Relaxed structures: Im-3m Nb(100) on Fm-3m TaN(100)

8 cells of Nb(100) on 9 of TaN(100), with [011] along [011]; the film is strained by −0.1% and −0.1% in the plane and +0.3% along its normal. The learned potential PET-MAD placed the film on the substrate, for up to three pairs of terminations. DFT then relaxed up to 6 Å on each side of the interface, with the rest of the substrate held and the rest of the film rigid, and the same atoms of each slab alone.

The interface (N54Nb56Ta54), relaxed in r2SCAN+rVV10:
164
Lattice="9.3095 0 0 0 9.3095 0 0 0 38.4" pbc="T T F"
N 2.826 3.003 7.543
N 5.929 3.003 7.543
N 9.032 3.003 7.543
N 2.826 6.106 7.543
N 5.929 6.106 7.543
N 9.032 6.106 7.543
N 2.826 9.209 7.543
N 5.929 9.209 7.543
N 9.032 9.209 7.543
Ta 1.272 1.448 7.904
Ta 4.376 1.448 7.904
Ta 7.479 1.448 7.904
Ta 1.272 4.551 7.904
Ta 4.376 4.551 7.904
Ta 7.479 4.551 7.904
Ta 1.272 7.654 7.904
Ta 4.376 7.654 7.904
Ta 7.479 7.654 7.904
Ta 2.865 3.025 9.83
Ta 5.969 3.025 9.83
Ta 9.072 3.025 9.83
Ta 2.865 6.128 9.83
Ta 5.969 6.128 9.83
Ta 9.072 6.128 9.83
Ta 2.865 9.231 9.83
Ta 5.969 9.231 9.83
Ta 9.072 9.231 9.83
N 1.314 1.476 10.081
N 4.418 1.476 10.081
N 7.521 1.476 10.081
N 1.314 4.58 10.081
N 4.418 4.58 10.081
N 7.521 4.58 10.081
N 1.314 7.683 10.081
N 4.418 7.683 10.081
N 7.521 7.683 10.081
N 2.802 3.011 12.084
N 5.905 3.011 12.084
N 9.009 3.011 12.084
N 2.802 6.114 12.084
N 5.905 6.114 12.084
N 9.009 6.114 12.084
N 2.802 9.217 12.084
N 5.905 9.217 12.084
N 9.009 9.217 12.084
Ta 1.259 1.462 12.296
Ta 4.362 1.462 12.296
Ta 7.465 1.462 12.296
Ta 1.259 4.565 12.296
Ta 4.362 4.565 12.296
Ta 7.465 4.565 12.296
Ta 1.259 7.668 12.296
Ta 4.362 7.668 12.296
Ta 7.465 7.668 12.296
Ta 0.007 0.13 14.265
Ta 3.104 0.149 14.258
Ta 6.219 0.143 14.261
Ta 3.094 3.27 14.261
Ta 6.216 3.263 14.259
Ta 9.308 3.281 14.261
Ta 0.003 6.366 14.28
Ta 3.085 6.362 14.265
Ta 6.235 6.352 14.262
N 4.653 1.706 14.477
N 1.541 1.701 14.557
N 7.756 1.698 14.563
N 1.539 4.803 14.625
N 4.646 4.808 14.565
N 7.754 4.805 14.623
N 1.545 7.905 14.622
N 4.649 7.9 14.559
N 7.749 7.901 14.626
N 3.071 0.132 16.546
N 6.119 0.118 16.546
N 9.248 0.067 16.503
N 3.062 3.176 16.546
N 9.252 3.233 16.506
N 3.01 6.306 16.5
N 6.176 6.309 16.507
N 6.136 3.198 16.553
N 9.256 6.317 16.588
Ta 1.458 1.641 16.732
Ta 4.591 1.648 16.707
Ta 7.705 1.643 16.738
Ta 4.579 4.766 16.739
Ta 4.577 7.83 16.731
Ta 1.49 4.756 16.839
Ta 7.703 4.758 16.84
Ta 1.499 7.865 16.838
Ta 7.695 7.861 16.839
N 4.622 1.676 18.654
Ta 9.287 0.255 18.782
Ta 9.282 3.111 18.778
Ta 2.944 3.373 18.827
Ta 6.305 3.354 18.833
Ta 3.205 6.337 18.784
Ta 6.063 6.333 18.776
Ta 9.281 6.333 18.835
Ta 2.944 9.3 18.826
Ta 6.319 9.306 18.83
N 1.607 1.686 18.957
N 7.663 1.682 18.973
N 4.634 4.714 18.974
N 4.638 7.961 18.959
N 7.794 4.844 19.278
N 1.459 4.852 19.284
N 1.457 7.816 19.27
N 7.8 7.821 19.283
Nb 2.269 1.671 21.08
Nb 6.96 1.675 21.086
Nb 4.624 4.013 21.086
Nb 4.62 8.628 21.082
Nb 9.279 4.264 21.163
Nb 2.029 6.329 21.154
Nb 7.214 6.328 21.163
Nb 9.281 8.388 21.154
Nb 4.615 1.666 22.743
Nb 9.27 1.665 22.684
Nb 4.614 6.321 22.686
Nb 2.313 3.968 22.778
Nb 6.918 3.969 22.777
Nb 2.313 8.673 22.779
Nb 6.917 8.674 22.777
Nb 9.267 6.319 22.9
Nb 2.268 1.664 24.394
Nb 6.956 1.663 24.399
Nb 4.612 4.007 24.399
Nb 9.269 3.962 24.44
Nb 2.315 6.319 24.443
Nb 6.911 6.319 24.44
Nb 4.612 8.628 24.395
Nb 9.268 8.675 24.442
Nb 4.611 1.662 26.062
Nb 9.266 1.662 26.062
Nb 2.284 3.99 26.062
Nb 6.939 3.99 26.062
Nb 4.611 6.317 26.062
Nb 9.266 6.317 26.062
Nb 2.284 8.645 26.062
Nb 6.939 8.645 26.062
Nb 2.285 1.664 27.728
Nb 6.94 1.664 27.728
Nb 4.612 3.991 27.728
Nb 9.267 3.991 27.728
Nb 2.285 6.318 27.728
Nb 6.94 6.318 27.728
Nb 4.612 8.646 27.728
Nb 9.267 8.646 27.728
Nb 4.609 1.661 29.389
Nb 9.264 1.661 29.389
Nb 2.282 3.988 29.389
Nb 6.937 3.988 29.389
Nb 4.609 6.315 29.389
Nb 9.264 6.315 29.389
Nb 2.282 8.643 29.389
Nb 6.937 8.643 29.389
Nb 2.28 1.656 30.859
Nb 6.934 1.656 30.859
Nb 4.607 3.984 30.859
Nb 9.262 3.984 30.859
Nb 2.28 6.311 30.859
Nb 6.934 6.311 30.859
Nb 4.607 8.639 30.859
Nb 9.262 8.639 30.859

The strained slab of Im-3m Nb(100) alone (Nb56), relaxed in r2SCAN+rVV10:
56
Lattice="9.3095 0 0 0 9.3095 0 0 0 23.04" pbc="T T F"
Nb 2.096 1.495 6.753
Nb 6.751 1.495 6.753
Nb 4.424 3.822 6.753
Nb 9.078 3.822 6.753
Nb 2.096 6.149 6.753
Nb 6.751 6.149 6.753
Nb 4.424 8.477 6.753
Nb 9.078 8.477 6.753
Nb 4.424 1.497 8.22
Nb 9.079 1.497 8.22
Nb 2.097 3.824 8.22
Nb 6.751 3.824 8.22
Nb 4.424 6.151 8.22
Nb 9.079 6.151 8.22
Nb 2.097 8.479 8.22
Nb 6.751 8.479 8.22
Nb 2.097 1.498 9.868
Nb 6.752 1.498 9.868
Nb 4.425 3.825 9.868
Nb 9.079 3.825 9.868
Nb 2.097 6.153 9.868
Nb 6.752 6.153 9.868
Nb 4.425 8.48 9.868
Nb 9.079 8.48 9.868
Nb 4.426 1.499 11.517
Nb 9.081 1.499 11.517
Nb 2.099 3.826 11.517
Nb 6.754 3.826 11.517
Nb 4.426 6.154 11.517
Nb 9.081 6.154 11.517
Nb 2.099 8.481 11.517
Nb 6.754 8.481 11.517
Nb 2.1 1.5 13.183
Nb 6.755 1.5 13.183
Nb 4.427 3.827 13.183
Nb 9.082 3.827 13.183
Nb 2.1 6.155 13.183
Nb 6.755 6.155 13.183
Nb 4.427 8.482 13.183
Nb 9.082 8.482 13.183
Nb 4.425 1.497 14.845
Nb 9.079 1.497 14.845
Nb 2.097 3.824 14.845
Nb 6.752 3.824 14.845
Nb 4.425 6.152 14.845
Nb 9.079 6.152 14.845
Nb 2.097 8.479 14.845
Nb 6.752 8.479 14.845
Nb 2.095 1.493 16.314
Nb 6.749 1.493 16.314
Nb 4.422 3.82 16.314
Nb 9.077 3.82 16.314
Nb 2.095 6.148 16.314
Nb 6.749 6.148 16.314
Nb 4.422 8.475 16.314
Nb 9.077 8.475 16.314
